Relaxed structures from a DFT study of Ru at the coincidence interface of Cu(111) with Si-terminated 3C-SiC(111)

They can include metastable forms and reference structures, such as a clean host or a free molecule. Learned potentials proposed many of the starting structures, and made any amorphous part.

A periodic cell (Cu107Ru), relaxed in r2SCAN:
108
Lattice="10.727 0 0 0 10.727 0 0 0 10.727" pbc="T T T"
Cu 0.001 0 -0.001
Cu 3.574 0 0.001
Ru 7.151 0 0
Cu 1.788 1.789 0
Cu 5.342 1.807 0
Cu 0.004 3.581 -0.001
Cu 3.569 3.581 0
Cu 7.15 3.577 0
Cu 1.787 5.363 0
Cu 5.362 5.363 0.001
Cu 8.939 5.363 -0.001
Cu 0.006 7.145 0
Cu 3.57 7.146 0.001
Cu 7.151 7.149 0
Cu 1.787 8.938 0
Cu 5.345 8.919 0.002
Cu 8.96 8.92 0
Cu 1.787 0 1.79
Cu 5.343 -0.001 1.807
Cu 8.956 0.001 1.805
Cu 0.004 1.79 1.79
Cu 3.57 1.79 1.792
Cu 7.147 1.808 1.806
Cu 1.787 3.578 1.79
Cu 5.359 3.581 1.792
Cu 8.941 3.58 1.791
Cu 0 5.363 1.79
Cu 3.572 5.364 1.79
Cu 7.15 5.363 1.789
Cu 5.361 7.146 1.792
Cu 8.941 7.145 1.791
Cu 1.786 7.151 1.79
Cu 0.003 8.937 1.792
Cu 3.57 8.935 1.791
Cu 7.15 8.92 1.807
Cu 0.005 0 3.581
Cu 3.569 -0.001 3.582
Cu 7.15 0 3.576
Cu 1.787 1.79 3.577
Cu 5.36 1.79 3.581
Cu 8.94 1.79 3.58
Cu 0 3.577 3.577
Cu 3.573 3.577 3.577
Cu 7.15 3.581 3.582
Cu 1.787 5.364 3.577
Cu 5.361 5.362 3.579
Cu 8.94 5.363 3.578
Cu 0 7.15 3.577
Cu 3.574 7.149 3.578
Cu 7.15 7.146 3.583
Cu 1.788 8.936 3.579
Cu 5.361 8.936 3.581
Cu 8.94 8.937 3.579
Cu 1.787 0 5.364
Cu 5.362 0 5.364
Cu 8.939 0 5.363
Cu -0.001 1.79 5.362
Cu 3.574 1.79 5.364
Cu 7.15 1.789 5.363
Cu 1.787 3.578 5.363
Cu 5.361 3.575 5.364
Cu 8.94 3.577 5.364
Cu 0 5.364 5.363
Cu 3.574 5.363 5.364
Cu 7.151 5.363 5.364
Cu 1.788 7.149 5.364
Cu 5.362 7.149 5.363
Cu 8.94 7.151 5.363
Cu 0.001 8.937 5.363
Cu 3.575 8.936 5.365
Cu 7.151 8.938 5.364
Cu 0.006 0 7.145
Cu 3.57 0 7.146
Cu 1.786 1.791 7.148
Cu 5.361 1.789 7.148
Cu 8.941 1.79 7.146
Cu 0 3.577 7.149
Cu 7.151 3.581 7.145
Cu 5.361 5.363 7.149
Cu 8.941 5.364 7.148
Cu 7.151 7.146 7.146
Cu 1.788 8.936 7.15
Cu 5.362 8.936 7.148
Cu 8.942 8.936 7.146
Cu 7.152 -0.001 7.151
Cu 3.574 3.577 7.15
Cu 1.788 5.363 7.15
Cu 0.001 7.15 7.15
Cu 3.575 7.149 7.15
Cu 1.787 0 8.938
Cu 8.959 0 8.92
Cu 0.005 1.791 8.936
Cu 3.571 1.79 8.936
Cu 7.151 1.807 8.92
Cu 1.789 3.576 8.937
Cu 5.361 3.581 8.936
Cu 8.941 3.581 8.935
Cu 0.003 5.362 8.937
Cu 3.574 5.363 8.937
Cu 7.151 5.364 8.938
Cu 1.787 7.149 8.938
Cu 5.361 7.147 8.936
Cu 8.942 7.146 8.936
Cu 0.005 8.937 8.936
Cu 3.57 8.936 8.937
Cu 7.155 8.919 8.922
Cu 5.345 10.725 8.922
Cu 8.956 1.808 10.725

A periodic cell (Cu108Ru), relaxed in r2SCAN:
109
Lattice="10.727 0 0 0 10.727 0 0 0 10.727" pbc="T T T"
Cu 0.076 7.195 0.076
Cu 3.499 7.191 0.074
Ru 1.788 0.039 1.788
Cu 5.434 0.119 1.787
Cu 8.866 0.116 1.787
Cu 7.151 1.832 1.786
Cu 3.599 1.856 1.784
Cu 10.697 1.852 1.787
Cu 1.784 3.628 1.786
Cu 5.447 3.556 1.786
Cu 8.85 3.554 1.786
Cu 3.842 5.266 1.785
Cu 10.451 5.264 1.786
Cu 7.151 5.405 1.786
Cu 1.781 6.097 1.786
Cu 5.393 7.202 1.786
Cu 8.908 7.203 1.787
Cu 1.792 8.198 1.786
Cu 7.148 9 1.786
Cu 3.83 9.125 1.786
Cu 10.478 9.122 1.79
Cu 0.075 7.191 3.5
Cu 3.498 7.191 3.498
Cu 3.616 0.091 3.616
Cu 7.15 0.052 3.604
Cu 10.681 0.088 3.618
Cu 5.387 1.842 3.604
Cu 8.912 1.841 3.605
Cu 1.782 1.855 3.599
Cu 3.604 3.596 3.606
Cu 7.15 3.626 3.606
Cu 10.694 3.598 3.606
Cu 5.396 5.416 3.613
Cu 8.901 5.417 3.615
Cu 7.148 7.204 3.583
Cu 5.392 8.989 3.611
Cu 8.906 8.987 3.61
Cu 1.786 5.266 3.847
Cu 1.784 9.123 3.827
Cu 5.382 0.048 5.382
Cu 8.916 0.047 5.384
Cu 1.786 0.118 5.433
Cu 3.603 1.841 5.387
Cu 7.149 1.84 5.382
Cu 10.695 1.842 5.388
Cu 1.786 3.555 5.449
Cu 5.38 3.632 5.38
Cu 8.919 3.631 5.381
Cu 3.614 5.417 5.398
Cu 7.149 5.43 5.381
Cu 10.685 5.415 5.399
Cu 1.786 7.202 5.394
Cu 5.35 7.204 5.351
Cu 8.949 7.204 5.352
Cu 3.608 8.989 5.391
Cu 7.151 8.976 5.38
Cu 10.69 8.988 5.395
Cu 7.15 0.042 7.15
Cu 3.602 0.052 7.148
Cu 5.38 1.84 7.147
Cu 3.605 3.626 7.15
Cu 7.149 3.636 7.15
Cu 5.38 5.43 7.149
Cu 3.582 7.205 7.15
Cu 1.786 9 7.15
Cu 5.378 8.977 7.149
Cu 10.698 0.052 7.151
Cu 1.786 1.832 7.15
Cu 8.918 1.839 7.151
Cu 10.694 3.624 7.151
Cu 1.786 5.405 7.15
Cu 8.919 5.429 7.151
Cu 7.151 7.204 7.15
Cu 10.718 7.203 7.15
Cu 8.923 8.976 7.152
Cu 5.383 0.049 8.916
Cu 8.918 0.047 8.918
Cu 1.788 0.117 8.866
Cu 3.604 1.841 8.911
Cu 7.149 1.839 8.916
Cu 10.697 1.839 8.914
Cu 1.787 3.555 8.851
Cu 5.381 3.631 8.918
Cu 8.92 3.63 8.919
Cu 3.614 5.417 8.901
Cu 7.151 5.429 8.919
Cu 10.686 5.416 8.902
Cu 1.786 7.203 8.907
Cu 5.352 7.204 8.949
Cu 8.95 7.204 8.95
Cu 3.611 8.988 8.905
Cu 7.151 8.977 8.922
Cu 10.692 8.988 8.908
Cu 1.787 5.268 10.452
Cu 1.792 9.123 10.474
Cu 3.619 0.089 10.682
Cu 7.149 0.052 10.697
Cu 10.686 0.086 10.685
Cu 5.387 1.843 10.695
Cu 8.914 1.839 10.694
Cu 1.788 1.852 10.7
Cu 3.604 3.598 10.692
Cu 7.151 3.625 10.693
Cu 10.695 3.596 10.694
Cu 5.398 5.415 10.685
Cu 8.904 5.416 10.684
Cu 7.15 7.203 10.718
Cu 5.393 8.989 10.688
Cu 8.907 8.989 10.692

A periodic cell (C36Cu90RuSi36), relaxed in r2SCAN with the first 31 atoms held:
163
Lattice="8.8487 2.1895 0 -6.3205 6.5684 0 0 0 24.6907" pbc="T T T"
Si -6.311 6.565 21.035
Si -2.102 2.193 21.056
Si 0.854 2.906 21.062
Si 3.801 3.646 21.059
Si -4.214 4.379 21.062
Si -1.255 5.106 21.078
Si 1.691 5.828 21.056
Si -3.354 7.295 21.056
Si -0.404 8.031 21.062
C 4.23 1.941 21.624
C 2.111 4.128 21.624
C 5.064 4.869 21.624
C 1.278 1.195 21.674
C 7.186 2.686 21.674
C -0.829 3.401 21.689
C -2.945 5.589 21.689
C 0.008 6.327 21.689
C 2.941 7.057 21.674
Cu 1.317 2.078 23.549
Cu -1.25 2.238 23.498
Cu 6.401 2.279 23.549
Cu -0.014 4.308 23.487
Cu -2.566 4.429 23.487
Cu -3.741 6.535 23.498
Cu 1.226 6.544 23.498
Cu -6.311 6.565 23.499
Cu -1.185 6.579 23.487
Cu 3.686 6.581 23.549
Cu 3.895 2.175 23.578
Cu 2.481 4.3 23.578
Cu 5.029 4.463 23.578
Cu 0.028 1.431 0.909
Cu 2.59 1.436 0.911
Cu 5.136 1.436 0.902
Cu -1.242 3.629 0.883
Cu 1.292 3.596 0.908
Cu 3.837 3.627 0.922
Cu 6.356 3.642 0.915
Cu -5.007 5.831 0.903
Cu -2.468 5.834 0.88
Cu 0.053 5.792 0.882
Cu 2.566 5.797 0.914
Cu 5.09 5.844 0.91
Cu 1.324 7.992 0.903
Cu 1.349 0.688 2.973
Cu -2.449 2.884 2.978
Cu 0.07 2.872 2.975
Cu 2.61 2.871 2.981
Cu 5.144 2.875 2.98
Cu 7.666 2.873 2.974
Cu -3.703 5.079 2.965
Cu -1.179 5.064 2.963
Cu 1.346 5.056 2.969
Cu 3.877 5.07 2.984
Cu 0.095 7.247 2.966
Cu -2.431 7.257 2.964
Cu 2.617 7.256 2.971
Cu -1.152 2.123 5.046
Cu 1.383 2.121 5.036
Cu 3.918 2.124 5.039
Cu 6.439 2.121 5.039
Cu -2.406 4.323 5.043
Cu 0.125 4.309 5.044
Cu 2.652 4.304 5.036
Cu 5.173 4.314 5.042
Cu -6.2 6.506 5.033
Cu -3.658 6.514 5.03
Cu -1.133 6.508 5.036
Cu 1.394 6.493 5.03
Cu 3.922 6.511 5.031
Cu 0.157 1.375 7.09
Cu 2.702 1.381 7.115
Cu 5.213 1.382 7.131
Cu 1.439 3.542 7.117
Cu -1.107 3.565 7.104
Cu 3.951 3.551 7.129
Cu 6.457 3.559 7.119
Cu 0.165 5.75 7.1
Cu 2.698 5.738 7.083
Cu -4.886 5.766 7.075
Cu -2.355 5.776 7.118
Cu 5.214 5.752 7.1
Cu 1.417 7.936 7.079
Cu 1.464 0.637 9.133
Cu 7.769 2.815 9.119
Cu -3.587 5.017 9.13
Cu 1.467 4.977 9.14
Cu 2.733 7.19 9.1
Cu -2.344 2.823 9.166
Cu 0.192 2.802 9.162
Cu -1.057 4.998 9.168
Cu 3.991 4.997 9.166
Cu -2.309 7.218 9.246
Cu 0.205 7.182 9.154
Cu 2.756 2.79 9.258
Cu 5.235 2.812 9.264
Cu -6.12 6.455 11.128
Cu 6.6 2.006 11.212
Cu -1.072 2.062 11.226
Cu 1.536 6.399 11.155
Cu -3.622 6.461 11.193
Cu 4.057 6.477 11.168
Cu 1.443 2.101 11.269
Cu 0.236 4.228 11.275
Cu -2.295 4.284 11.261
Cu 2.788 4.289 11.269
Cu 5.338 4.295 11.319
Cu -1.014 6.359 11.271
Ru 4.08 2.019 11.745
Si -2.116 2.21 13.443
Si 8.822 2.201 13.438
Si 0.812 2.951 13.446
Si -4.223 4.4 13.443
Si -1.282 5.112 13.43
Si 1.675 5.858 13.439
Si 2.897 0.739 13.47
Si 5.877 1.464 13.461
Si 3.765 3.697 13.483
C 1.227 1.238 14.107
C 4.185 1.965 14.07
C 7.138 2.688 14.097
C -0.865 3.424 14.127
C 2.08 4.161 14.117
C 5.046 4.889 14.111
C -2.964 5.613 14.105
C -0.019 6.335 14.098
C 2.936 7.072 14.107
Si 1.243 1.229 16
Si 4.196 1.96 16
Si 7.15 2.683 15.995
Si -0.857 3.418 16.011
Si 2.093 4.154 16.01
Si 5.047 4.881 16.008
Si -2.963 5.607 16.001
Si -0.011 6.334 15.998
Si 2.94 7.067 15.996
C -0.438 1.711 16.628
C 2.516 2.443 16.619
C 5.464 3.169 16.616
C -2.54 3.907 16.639
C 0.408 4.634 16.638
C 3.361 5.365 16.632
C -4.647 6.095 16.625
C -1.697 6.827 16.619
C 1.254 7.55 16.623
Si -0.426 1.707 18.521
Si 2.527 2.436 18.526
Si 5.474 3.167 18.526
Si -2.534 3.901 18.536
Si 0.417 4.626 18.535
Si 3.367 5.358 18.529
Si -4.638 6.087 18.519
Si -1.686 6.82 18.53
Si 1.261 7.545 18.518
C -0.002 0.003 19.141
C 2.947 0.729 19.147
C 5.904 1.465 19.149
C -2.105 2.195 19.147
C 0.839 2.916 19.149
C 3.79 3.653 19.141
C -4.221 4.389 19.154
C -1.266 5.115 19.165
C 1.68 5.847 19.151

A periodic cell (C36Cu90RuSi36), relaxed in r2SCAN with the first 31 atoms held:
163
Lattice="8.8487 2.1895 0 -6.3205 6.5684 0 0 0 24.6907" pbc="T T T"
Si -6.311 6.565 21.035
Si -2.102 2.193 21.056
Si 0.854 2.906 21.062
Si 3.801 3.646 21.059
Si -4.214 4.379 21.062
Si -1.255 5.106 21.078
Si 1.691 5.828 21.056
Si -3.354 7.295 21.056
Si -0.404 8.031 21.062
C 4.23 1.941 21.624
C 2.111 4.128 21.624
C 5.064 4.869 21.624
C 1.278 1.195 21.674
C 7.186 2.686 21.674
C -0.829 3.401 21.689
C -2.945 5.589 21.689
C 0.008 6.327 21.689
C 2.941 7.057 21.674
Cu 1.317 2.078 23.549
Cu -1.25 2.238 23.498
Cu 6.401 2.279 23.549
Cu -0.014 4.308 23.487
Cu -2.566 4.429 23.487
Cu -3.741 6.535 23.498
Cu 1.226 6.544 23.498
Cu -6.311 6.565 23.499
Cu -1.185 6.579 23.487
Cu 3.686 6.581 23.549
Cu 3.895 2.175 23.578
Cu 2.481 4.3 23.578
Cu 5.029 4.463 23.578
Cu -0.005 1.373 0.903
Cu 2.561 1.38 0.911
Cu 5.101 1.382 0.905
Cu 1.262 3.542 0.904
Cu -1.274 3.573 0.884
Cu 3.804 3.573 0.923
Cu 6.321 3.588 0.92
Cu 0.023 5.738 0.875
Cu 2.538 5.743 0.916
Cu -5.037 5.775 0.912
Cu -2.501 5.778 0.884
Cu 5.057 5.792 0.915
Cu 1.292 7.937 0.901
Cu 1.289 0.582 2.977
Cu -2.513 2.775 2.983
Cu 0.011 2.76 2.966
Cu 2.548 2.764 2.982
Cu 5.079 2.769 2.983
Cu 7.605 2.764 2.974
Cu 1.283 4.949 2.966
Cu -3.765 4.972 2.983
Cu -1.241 4.956 2.954
Cu 3.816 4.964 2.989
Cu -2.495 7.148 2.971
Cu 0.031 7.14 2.959
Cu 2.555 7.148 2.975
Cu -1.238 1.962 5.042
Cu 1.292 1.963 5.045
Cu 3.818 1.962 5.044
Cu 6.346 1.962 5.032
Cu 0.029 4.141 5.03
Cu -2.491 4.159 5.05
Cu 2.555 4.151 5.034
Cu -1.225 6.338 5.031
Cu 1.298 6.339 5.024
Cu -3.753 6.355 5.05
Cu 3.826 6.354 5.044
Cu 2.564 8.539 5.038
Cu 5.079 4.154 5.052
Cu 0.044 1.164 7.119
Cu 2.565 1.171 7.148
Cu -1.215 3.335 7.128
Cu 1.303 3.331 7.119
Cu 3.806 3.342 7.127
Cu 6.35 3.353 7.098
Cu 0.047 5.523 7.083
Cu 2.567 5.533 7.081
Cu 5.092 5.546 7.103
Cu -5.007 5.563 7.11
Cu -2.48 5.55 7.115
Cu -1.233 7.729 7.098
Cu 1.305 7.734 7.069
Cu 7.614 2.555 9.128
Cu 1.318 4.715 9.143
Cu 0.059 6.919 9.11
Cu 2.582 6.93 9.101
Cu 1.325 0.367 9.233
Cu 0.068 2.513 9.246
Cu 5.084 2.567 9.151
Cu -3.726 4.747 9.154
Cu -1.203 4.729 9.163
Cu 3.823 4.743 9.162
Cu 6.352 4.745 9.17
Cu -2.464 6.942 9.197
Cu 2.547 2.529 9.3
Cu 6.329 1.729 11.147
Cu 1.366 6.116 11.141
Cu 2.491 8.292 11.143
Cu -1.286 1.775 11.234
Cu 0.098 3.945 11.249
Cu -1.16 6.094 11.217
Cu 3.879 6.175 11.199
Cu 3.888 1.743 11.335
Cu -2.443 3.941 11.295
Cu 2.619 3.963 11.338
Cu 5.089 3.964 11.279
Cu -3.687 6.06 11.268
Ru 1.278 1.586 11.733
Si -0.008 0.094 13.449
Si 5.902 1.513 13.44
Si -2.111 2.271 13.437
Si -4.195 4.443 13.43
Si -1.264 5.183 13.435
Si 1.703 5.921 13.44
Si 2.958 0.809 13.467
Si 0.833 3.069 13.499
Si 3.813 3.719 13.462
C 1.262 1.315 14.061
C 4.226 2.012 14.113
C 7.16 2.748 14.094
C -0.857 3.492 14.126
C 2.128 4.231 14.128
C 5.065 4.938 14.127
C -2.948 5.672 14.101
C 0.01 6.388 14.109
C 2.967 7.143 14.084
Si 1.269 1.286 15.993
Si 4.226 1.995 16.01
Si 7.166 2.727 15.992
Si -0.843 3.47 16.014
Si 2.121 4.201 16.017
Si 5.064 4.92 16.013
Si -2.943 5.653 16.001
Si 0.009 6.374 16.001
Si 2.958 7.115 15.987
C -0.415 1.755 16.611
C 2.536 2.484 16.62
C 5.487 3.211 16.632
C -2.526 3.95 16.64
C 0.429 4.672 16.64
C 3.381 5.414 16.635
C -4.631 6.147 16.607
C -1.675 6.858 16.635
C 1.273 7.592 16.619
Si -0.413 1.732 18.517
Si 2.537 2.459 18.528
Si 5.487 3.191 18.529
Si -2.523 3.926 18.537
Si 0.429 4.649 18.537
Si 3.377 5.385 18.53
Si -4.628 6.115 18.516
Si -1.673 6.839 18.534
Si 1.272 7.569 18.517
C 0.007 0.025 19.137
C 2.957 0.749 19.147
C -2.093 2.217 19.146
C 0.849 2.936 19.15
C 3.8 3.675 19.14
C 5.915 1.485 19.152
C -4.211 4.414 19.151
C -1.255 5.134 19.17
C 1.689 5.868 19.151

A periodic cell (C36Cu90RuSi36), relaxed in r2SCAN with the first 31 atoms held:
163
Lattice="8.8487 2.1895 0 -6.3205 6.5684 0 0 0 24.6907" pbc="T T T"
Si -6.311 6.565 21.035
Si -2.102 2.193 21.056
Si 0.854 2.906 21.062
Si 3.801 3.646 21.059
Si -4.214 4.379 21.062
Si -1.255 5.106 21.078
Si 1.691 5.828 21.056
Si -3.354 7.295 21.056
Si -0.404 8.031 21.062
C 4.23 1.941 21.624
C 2.111 4.128 21.624
C 5.064 4.869 21.624
C 1.278 1.195 21.674
C 7.186 2.686 21.674
C -0.829 3.401 21.689
C -2.945 5.589 21.689
C 0.008 6.327 21.689
C 2.941 7.057 21.674
Cu 1.317 2.078 23.549
Cu -1.25 2.238 23.498
Cu 6.401 2.279 23.549
Cu -0.014 4.308 23.487
Cu -2.566 4.429 23.487
Cu -3.741 6.535 23.498
Cu 1.226 6.544 23.498
Cu -6.311 6.565 23.499
Cu -1.185 6.579 23.487
Cu 3.686 6.581 23.549
Cu 3.895 2.175 23.578
Cu 2.481 4.3 23.578
Cu 5.029 4.463 23.578
Cu 0.011 1.462 0.901
Cu 2.577 1.468 0.91
Cu 5.118 1.464 0.902
Cu 1.275 3.627 0.905
Cu -1.259 3.659 0.878
Cu 3.821 3.656 0.919
Cu 6.341 3.672 0.908
Cu 0.037 5.823 0.878
Cu 2.548 5.827 0.91
Cu -5.023 5.864 0.901
Cu -2.483 5.864 0.873
Cu 5.069 5.873 0.903
Cu 1.307 8.023 0.901
Cu 1.316 0.751 2.964
Cu -2.485 2.942 2.963
Cu 0.039 2.932 2.965
Cu 2.579 2.93 2.976
Cu 5.114 2.935 2.972
Cu 7.634 2.934 2.966
Cu -3.735 5.139 2.955
Cu -1.211 5.126 2.95
Cu 1.313 5.115 2.965
Cu 3.842 5.127 2.975
Cu -2.463 7.315 2.962
Cu 0.064 7.308 2.96
Cu 2.586 7.314 2.964
Cu 0.074 0.026 5.017
Cu -1.202 2.218 5.029
Cu 1.333 2.216 5.029
Cu 3.874 2.211 5.027
Cu 6.399 2.214 5.029
Cu -2.451 4.407 5.024
Cu 0.07 4.399 5.033
Cu 2.601 4.393 5.03
Cu 5.125 4.404 5.032
Cu -3.711 6.598 5.013
Cu -1.177 6.593 5.026
Cu 1.342 6.583 5.023
Cu 3.873 6.594 5.015
Cu 0.082 1.496 7.075
Cu 2.631 1.495 7.077
Cu 5.165 1.499 7.098
Cu -1.173 3.684 7.114
Cu 1.358 3.671 7.107
Cu 3.89 3.673 7.106
Cu 6.404 3.686 7.099
Cu -4.954 5.874 7.052
Cu -2.417 5.88 7.081
Cu 0.105 5.862 7.106
Cu 2.631 5.855 7.071
Cu 5.152 5.873 7.088
Cu 1.366 8.054 7.07
Cu 1.379 0.771 9.089
Cu 7.682 2.957 9.12
Cu -3.661 5.172 9.11
Cu 0.141 7.337 9.142
Cu 2.667 7.326 9.091
Cu -2.385 7.361 9.145
Cu 0.101 2.948 9.174
Cu 2.652 2.944 9.169
Cu -2.431 2.964 9.17
Cu 5.173 2.964 9.209
Cu 1.406 5.128 9.159
Cu 3.923 5.139 9.153
Cu -1.146 5.159 9.181
Cu 0.128 0.037 11.103
Cu -1.176 2.223 11.229
Cu 1.394 2.202 11.2
Cu -2.401 4.459 11.238
Cu 1.471 6.609 11.171
Cu 3.994 6.636 11.155
Cu -3.644 6.665 11.152
Cu -1.097 6.669 11.246
Cu 6.47 2.211 11.264
Cu 2.741 4.397 11.272
Cu 3.94 2.232 11.379
Ru 0.177 4.436 11.38
Cu 5.211 4.425 11.378
Si 2.929 0.735 13.434
Si 0.788 2.996 13.432
Si -1.198 5.06 13.426
Si 1.618 5.779 13.43
Si 4.647 6.555 13.431
Si 2.507 8.742 13.428
Si 3.773 3.651 13.478
Si 6.744 4.352 13.485
Si -0.452 7.994 13.474
C 1.235 1.236 14.055
C 4.192 1.94 14.114
C 7.148 2.644 14.11
C 2.1 4.125 14.148
C 5.054 4.857 14.109
C -2.93 5.586 14.056
C 2.932 7.023 14.05
C -0.877 3.378 14.18
C -0.017 6.317 14.155
Si 1.252 1.219 15.973
Si 4.202 1.939 16.015
Si 7.158 2.658 16.007
Si -0.855 3.391 16.04
Si 2.104 4.128 16.026
Si 5.055 4.859 16.014
Si -2.944 5.588 15.978
Si -0.007 6.316 16.026
Si 2.943 7.038 15.971
C -0.426 1.685 16.636
C 2.517 2.42 16.635
C 5.474 3.153 16.631
C -2.539 3.892 16.644
C 3.369 5.348 16.633
C -4.639 6.076 16.588
C -1.694 6.804 16.639
C 1.268 7.528 16.631
C 0.415 4.611 16.653
Si -0.419 1.692 18.525
Si 2.527 2.422 18.53
Si 5.48 3.158 18.53
Si -2.533 3.893 18.538
Si 0.421 4.612 18.544
Si 3.371 5.348 18.53
Si -4.633 6.076 18.503
Si -1.685 6.805 18.536
Si 1.269 7.533 18.522
C 3.793 3.643 19.143
C -3.373 7.284 19.149
C 2.534 8.749 19.142
C -2.1 2.186 19.151
C 0.842 2.904 19.158
C -1.263 5.104 19.172
C 1.684 5.836 19.155
C 4.63 6.572 19.153
C -0.411 8.023 19.152

A periodic cell (C36Cu90RuSi36), relaxed in r2SCAN with the first 31 atoms held:
163
Lattice="8.8487 2.1895 0 -6.3205 6.5684 0 0 0 24.6907" pbc="T T T"
Si -6.311 6.565 21.035
Si -2.102 2.193 21.056
Si 0.854 2.906 21.062
Si 3.801 3.646 21.059
Si -4.214 4.379 21.062
Si -1.255 5.106 21.078
Si 1.691 5.828 21.056
Si -3.354 7.295 21.056
Si -0.404 8.031 21.062
C 4.23 1.941 21.624
C 2.111 4.128 21.624
C 5.064 4.869 21.624
C 1.278 1.195 21.674
C 7.186 2.686 21.674
C -0.829 3.401 21.689
C -2.945 5.589 21.689
C 0.008 6.327 21.689
C 2.941 7.057 21.674
Cu 1.317 2.078 23.549
Cu -1.25 2.238 23.498
Cu 6.401 2.279 23.549
Cu -0.014 4.308 23.487
Cu -2.566 4.429 23.487
Cu -3.741 6.535 23.498
Cu 1.226 6.544 23.498
Cu -6.311 6.565 23.499
Cu -1.185 6.579 23.487
Cu 3.686 6.581 23.549
Cu 3.895 2.175 23.578
Cu 2.481 4.3 23.578
Cu 5.029 4.463 23.578
Cu -0.019 1.482 0.9
Cu 2.546 1.49 0.91
Cu 5.09 1.485 0.904
Cu 1.244 3.65 0.901
Cu -1.289 3.679 0.874
Cu 3.793 3.675 0.919
Cu 6.309 3.69 0.909
Cu 0.006 5.842 0.879
Cu 2.517 5.85 0.909
Cu -5.054 5.884 0.901
Cu -2.515 5.884 0.877
Cu 5.037 5.894 0.9
Cu 1.276 8.044 0.903
Cu 1.256 0.79 2.966
Cu -2.544 2.985 2.958
Cu -0.019 2.972 2.958
Cu 2.518 2.974 2.969
Cu 5.056 2.974 2.975
Cu 7.576 2.977 2.966
Cu -3.798 5.176 2.958
Cu -1.275 5.163 2.951
Cu 1.253 5.156 2.964
Cu 3.783 5.168 2.973
Cu 0.005 7.345 2.961
Cu -2.524 7.357 2.962
Cu 2.524 7.354 2.966
Cu -0.015 0.082 5.02
Cu -1.288 2.281 5.021
Cu 1.246 2.276 5.019
Cu 3.78 2.277 5.019
Cu 6.315 2.269 5.026
Cu -2.549 4.467 5.03
Cu -0.021 4.46 5.026
Cu 2.513 4.458 5.03
Cu 5.04 4.464 5.025
Cu -1.27 6.649 5.023
Cu 1.254 6.641 5.029
Cu -3.799 6.655 5.018
Cu 3.779 6.652 5.024
Cu -0.029 1.572 7.06
Cu 2.512 1.577 7.066
Cu 5.041 1.577 7.074
Cu -1.299 3.764 7.095
Cu 1.237 3.759 7.096
Cu 3.774 3.762 7.097
Cu 6.296 3.763 7.086
Cu -5.071 5.948 7.068
Cu -0.016 5.938 7.105
Cu 2.511 5.932 7.098
Cu 5.025 5.948 7.102
Cu -2.54 5.957 7.091
Cu 1.251 8.123 7.084
Cu 1.241 0.882 9.093
Cu 7.557 3.042 9.109
Cu -0.055 3.056 9.131
Cu 2.504 3.055 9.138
Cu -3.801 5.262 9.139
Cu -0.049 7.436 9.125
Cu 2.534 7.416 9.124
Cu -2.541 7.458 9.134
Cu -2.576 3.061 9.168
Cu 5.028 3.074 9.165
Cu -1.295 5.242 9.174
Cu 1.241 5.234 9.195
Cu 3.768 5.236 9.192
Cu 0.015 0.186 11.127
Cu -1.328 2.328 11.195
Cu 1.188 2.401 11.16
Cu 6.268 2.378 11.21
Cu 3.833 6.745 11.232
Cu -3.799 6.797 11.155
Cu 3.74 2.378 11.28
Cu -0.056 4.546 11.279
Cu 2.523 4.531 11.305
Cu -2.549 4.562 11.277
Cu -1.305 6.741 11.259
Ru 1.271 6.81 11.287
Cu 5.042 4.549 11.398
Si 0.848 2.903 13.437
Si 1.689 5.856 13.446
Si -3.349 7.271 13.432
Si -0.36 7.955 13.435
Si 2.531 8.689 13.446
Si 3.802 3.623 13.454
Si 6.76 4.327 13.455
Si -4.173 4.352 13.465
Si -1.234 5.08 13.462
C 1.275 1.183 14.074
C 4.25 1.912 14.075
C 7.184 2.634 14.118
C -0.832 3.372 14.112
C 2.116 4.126 14.086
C 5.078 4.831 14.106
C -2.92 5.574 14.11
C 2.991 7.019 14.136
C 0.011 6.281 14.166
Si 1.279 1.194 15.983
Si 4.236 1.923 15.992
Si 7.181 2.65 16.006
Si -0.827 3.383 16.009
Si 2.122 4.122 15.996
Si 5.073 4.841 16.011
Si -2.928 5.578 16.01
Si 0.015 6.3 16.034
Si 2.977 7.031 16.016
C -0.403 1.68 16.625
C 2.545 2.413 16.609
C 5.496 3.139 16.629
C -2.513 3.873 16.635
C 0.438 4.595 16.644
C 3.389 5.329 16.636
C -4.614 6.068 16.629
C -1.67 6.796 16.645
C 1.286 7.519 16.637
Si -0.406 1.689 18.52
Si 2.543 2.418 18.52
Si 5.492 3.149 18.529
Si -2.517 3.882 18.535
Si 0.435 4.603 18.538
Si 3.383 5.336 18.531
Si -4.619 6.071 18.522
Si -1.671 6.802 18.539
Si 1.279 7.528 18.526
C -2.088 2.179 19.149
C 3.805 3.635 19.143
C -6.306 6.557 19.144
C 0.856 2.898 19.153
C -4.206 4.373 19.153
C -1.251 5.097 19.169
C 1.695 5.828 19.153
C -3.359 7.283 19.152
C -0.4 8.018 19.156
